Relaxed point defects in HgGaSbTe (R3m)

Each is one defect in a periodic cell, named by the atoms that it adds and removes. Nearby atoms may have rearranged, and its site needn't be the most stable one. Unless it was free, the lattice is the bulk crystal's, which may come from another functional.

One interstitial Co atom (CoGa12Hg12Sb12Te12, charge +3, atomic moments summing to 3.3 μB), loosely relaxed in r2SCAN+rVV10:
49
Lattice="-8.8442 2.5531 -7.4033 -2.211 -8.9358 -7.4033 -11.0552 1.2765 7.4033" pbc="T T T"
Sb -11.113 -6.353 -12.049
Ga -11.082 -3.794 -11.293
Te -4.432 -7.829 -8.748
Te -6.599 -3.964 -8.693
Te -11.042 -3.864 -8.668
Te -15.435 -3.82 -8.675
Te -8.727 -0.053 -8.572
Hg -13.216 -5.121 -7.41
Hg -8.821 -5.126 -7.396
Hg -17.637 -5.032 -7.427
Hg -21.952 -5.047 -7.337
Hg -10.952 -1.433 -7.305
Hg -15.424 -1.339 -7.332
Sb -13.318 -5.06 -4.706
Sb -8.902 -5.082 -4.692
Sb -4.47 -5.123 -4.683
Sb -17.79 -5.013 -4.726
Sb -19.971 -1.193 -4.655
Sb -6.726 -1.245 -4.675
Sb -15.519 -1.225 -4.629
Sb -11.117 -1.239 -4.618
Sb -13.337 2.569 -4.645
Ga -15.568 -6.263 -3.992
Ga -4.528 -2.55 -3.968
Ga -11.102 -6.322 -3.883
Ga -6.684 -6.348 -3.898
Ga -17.754 -2.476 -3.911
Ga -13.311 -2.518 -3.865
Ga -8.897 -2.535 -3.875
Ga -11.1 1.326 -3.852
Ga -6.672 1.315 -3.908
Ga -15.543 1.331 -3.836
Co -2.003 -1.417 -2.02
Te -11.029 -6.327 -1.262
Te -8.735 -2.55 -1.252
Te -4.293 -2.537 -1.317
Te -6.692 1.273 -1.273
Te -13.196 -2.66 -1.247
Te -11.05 1.25 -1.223
Te -15.477 1.304 -1.208
Hg -13.232 -0.086 -0.106
Hg -15.391 -3.805 0.024
Hg -10.877 -3.797 0.052
Hg -17.387 -0.275 0.077
Hg -8.814 -0.02 0.062
Hg -4.55 0.06 0.056
Sb -13.394 0.084 2.664
Sb -8.933 0.044 2.766
Ga -11.141 -1.207 3.573

One interstitial Co atom (CoGa12Hg12Sb12Te12, charge +1, atomic moments summing to 1.9 μB), loosely relaxed in r2SCAN+rVV10:
49
Lattice="-8.8442 2.5531 -7.4033 -2.211 -8.9358 -7.4033 -11.0552 1.2765 7.4033" pbc="T T T"
Sb -11.062 -6.394 -12.119
Ga -11.07 -3.841 -11.337
Te -4.427 -7.728 -8.678
Te -15.425 -3.8 -8.75
Te -11.042 -3.846 -8.702
Te -8.864 -0.025 -8.675
Te -6.641 -3.867 -8.502
Hg -8.896 -5.182 -7.42
Hg -13.194 -5.082 -7.408
Hg -17.615 -4.937 -7.365
Hg -11.039 -1.325 -7.429
Hg -15.461 -1.264 -6.781
Sb -4.427 -5.126 -4.756
Sb -6.641 -1.283 -4.76
Sb -8.881 -5.15 -4.713
Sb -17.692 -5.094 -4.659
Sb -13.292 -5.121 -4.69
Sb -11.085 -1.28 -4.712
Sb -13.27 2.498 -4.727
Sb -19.881 -1.303 -4.645
Sb -15.478 -1.289 -4.145
Ga -6.634 -6.433 -4.004
Ga -8.862 -2.563 -4
Ga -4.408 -2.553 -4.004
Ga -15.494 -6.408 -3.903
Ga -11.08 -6.408 -3.914
Ga -11.039 1.273 -3.886
Ga -6.642 1.259 -3.94
Ga -13.182 -2.618 -3.759
Ga -15.473 1.362 -3.751
Ga -17.763 -2.609 -3.698
Co -6.619 -3.828 -1.877
Te -11.055 -6.442 -1.281
Te -8.803 -2.579 -1.336
Te -4.425 -2.601 -1.348
Te -6.606 1.24 -1.305
Te -10.997 1.276 -1.254
Te -13.118 -2.625 -1.146
Te -15.399 1.376 -1.138
Hg -15.383 -3.895 -0.08
Hg -13.175 -0.022 -0.053
Hg -17.638 0.059 -0.084
Hg -8.744 -0.015 -0.006
Hg -4.426 -0.046 -0.042
Hg -19.871 3.805 -0.023
Hg -10.861 -3.97 0.055
Sb -13.252 -0.009 2.662
Sb -8.849 -0.031 2.713
Ga -11.064 -1.291 3.504

One interstitial Co atom (CoGa12Hg12Sb12Te12, charge +2, atomic moments summing to 2.6 μB), loosely relaxed in r2SCAN+rVV10:
49
Lattice="-8.8442 2.5531 -7.4033 -2.211 -8.9358 -7.4033 -11.0552 1.2765 7.4033" pbc="T T T"
Sb -11.165 -6.309 -12.027
Ga -11.123 -3.741 -11.285
Te -4.397 -7.889 -8.797
Te -6.547 -3.959 -8.69
Te -11.022 -3.904 -8.665
Te -15.416 -3.829 -8.672
Te -8.685 -0.108 -8.518
Hg -13.216 -5.172 -7.427
Hg -17.617 -5.097 -7.442
Hg -8.76 -5.142 -7.399
Hg -15.378 -1.354 -7.357
Hg -21.921 -5.112 -7.313
Hg -10.91 -1.506 -7.276
Sb -4.514 -5.081 -4.691
Sb -13.35 -5.012 -4.726
Sb -8.941 -5.045 -4.693
Sb -17.851 -4.936 -4.737
Sb -15.545 -1.167 -4.654
Sb -6.784 -1.197 -4.681
Sb -20.013 -1.127 -4.654
Sb -11.15 -1.204 -4.604
Sb -13.363 2.617 -4.647
Ga -15.628 -6.179 -4.029
Ga -4.59 -2.501 -3.976
Ga -11.157 -6.296 -3.897
Ga -6.734 -6.313 -3.895
Ga -13.364 -2.484 -3.895
Ga -8.948 -2.513 -3.865
Ga -17.788 -2.401 -3.908
Ga -6.713 1.364 -3.888
Ga -11.154 1.349 -3.85
Ga -15.576 1.366 -3.832
Co -1.906 -1.487 -2.095
Te -11.02 -6.379 -1.266
Te -13.181 -2.721 -1.279
Te -4.215 -2.559 -1.34
Te -6.668 1.248 -1.253
Te -8.719 -2.569 -1.244
Te -11.039 1.217 -1.225
Te -15.349 1.258 -1.206
Hg -15.34 -3.912 0.013
Hg -10.86 -3.862 0.049
Hg -13.105 -0.236 -0.003
Hg -4.5 0.026 0.045
Hg -17.286 -0.256 0.088
Hg -8.821 -0.061 0.066
Sb -13.473 0.162 2.689
Sb -8.963 0.078 2.777
Ga -11.172 -1.154 3.619
